Relaxed structures: P21/m HfSe3(101) on I-42m Cu2HgSiTe4(103)

3 cells of HfSe3(101) on 2 of Cu2HgSiTe4(103), with [010] along [3-1-1]; the film is strained by +4.1% and −0.1% in the plane and −1.1% along its normal. The learned potential PET-MAD placed the film on the substrate, for up to three pairs of terminations. DFT then relaxed up to 6 Å on each side of the interface, with the rest of the substrate held and the rest of the film rigid, and the same atoms of each slab alone.

The strained slab of P21/m HfSe3(101) alone (30 Hf and 90 Se atoms), relaxed in r2SCAN+rVV10:
120
Lattice="3.0606 10.9123 0 -12.2426 0 0 0 0 38.4" pbc="T T F"
Se -3.259 1.444 6.775
Se -2.241 5.082 6.775
Se -1.221 8.719 6.775
Se -4.939 1.921 8.369
Se -3.919 5.559 8.371
Se -2.899 9.196 8.371
Hf -2.554 3.211 8.797
Hf -1.534 6.848 8.797
Hf -0.514 10.486 8.797
Se -1.494 0.951 9.731
Se -0.473 4.589 9.731
Se 0.547 8.226 9.731
Se -6.699 2.44 11.01
Se -5.679 6.077 11.01
Se -4.659 9.715 11.01
Se -3.387 3.446 11.354
Se -2.366 7.084 11.354
Se -1.346 10.721 11.354
Hf -2.307 1.171 12.43
Se 0.098 2.457 12.388
Hf -1.287 4.808 12.43
Se 1.118 6.094 12.388
Hf -0.267 8.446 12.43
Se 2.138 9.731 12.388
Hf -6.677 0.484 12.918
Se -8.084 2.853 12.873
Hf -5.657 4.122 12.918
Se -7.064 6.491 12.873
Hf -4.637 7.759 12.918
Se -6.043 10.128 12.873
Se -4.623 1.865 14.035
Se -3.602 5.502 14.035
Se -2.582 9.14 14.035
Se -1.208 2.804 14.322
Se -0.188 6.441 14.322
Se 0.832 10.079 14.322
Se -9.81 3.429 15.379
Se -8.79 7.066 15.379
Se -7.77 10.704 15.379
Se -7.404 0.735 15.661
Se -6.384 4.372 15.661
Se -5.363 8.01 15.661
Se -2.938 3.342 16.745
Se -1.918 6.98 16.745
Se -0.898 10.617 16.745
Hf -5.346 2.114 16.779
Hf -4.326 5.751 16.779
Hf -3.306 9.388 16.779
Se -12.104 0.251 17.313
Hf -9.696 1.461 17.271
Se -11.084 3.888 17.313
Hf -8.676 5.098 17.271
Se -10.063 7.526 17.313
Hf -7.655 8.736 17.271
Se -7.636 2.842 18.387
Se -6.616 6.479 18.387
Se -5.596 10.117 18.387
Se -5.242 0.143 18.675
Se -4.222 3.78 18.675
Se -3.201 7.418 18.675
Se -1.601 0.768 19.732
Se -0.581 4.405 19.732
Se 0.439 8.043 19.732
Se -10.417 1.712 20.014
Se -9.397 5.349 20.014
Se -8.377 8.986 20.014
Se -6.972 0.682 21.097
Hf -8.359 3.09 21.131
Se -5.951 4.319 21.097
Hf -7.339 6.728 21.131
Se -4.931 7.957 21.097
Hf -6.319 10.365 21.131
Hf -0.466 2.438 21.623
Hf 0.554 6.075 21.623
Hf 1.574 9.713 21.623
Se -2.875 1.228 21.666
Se -1.854 4.865 21.666
Se -0.834 8.502 21.666
Se -11.669 0.181 22.74
Se -10.649 3.818 22.74
Se -9.629 7.456 22.74
Se -8.255 1.12 23.027
Se -7.235 4.757 23.027
Se -6.215 8.394 23.027
Se -4.615 1.745 24.084
Se -3.594 5.382 24.084
Se -2.574 9.02 24.084
Se -1.188 2.688 24.366
Se -0.168 6.326 24.366
Se 0.853 9.963 24.366
Hf -0.159 0.435 25.492
Se -9.973 1.71 25.55
Hf 0.861 4.072 25.492
Se -8.953 5.348 25.55
Hf 1.881 7.71 25.492
Se -7.932 8.985 25.55
Se -5.937 2.113 25.997
Hf -3.526 3.387 25.97
Se -4.916 5.75 25.997
Hf -2.506 7.024 25.97
Se -3.896 9.387 25.997
Hf -1.485 10.662 25.97
Se -2.445 1.113 27.048
Se -1.424 4.75 27.048
Se -0.404 8.388 27.048
Se -11.362 2.113 27.401
Se -10.342 5.75 27.401
Se -9.321 9.388 27.401
Se -4.33 3.603 28.677
Se -3.309 7.24 28.677
Se -2.289 10.878 28.677
Hf -3.274 1.344 29.614
Hf -2.254 4.981 29.614
Hf -1.233 8.619 29.614
Se -0.883 2.638 30.039
Se 0.137 6.275 30.039
Se 1.158 9.913 30.039
Se -2.574 3.104 31.63
Se -1.553 6.741 31.63
Se -0.533 10.379 31.63
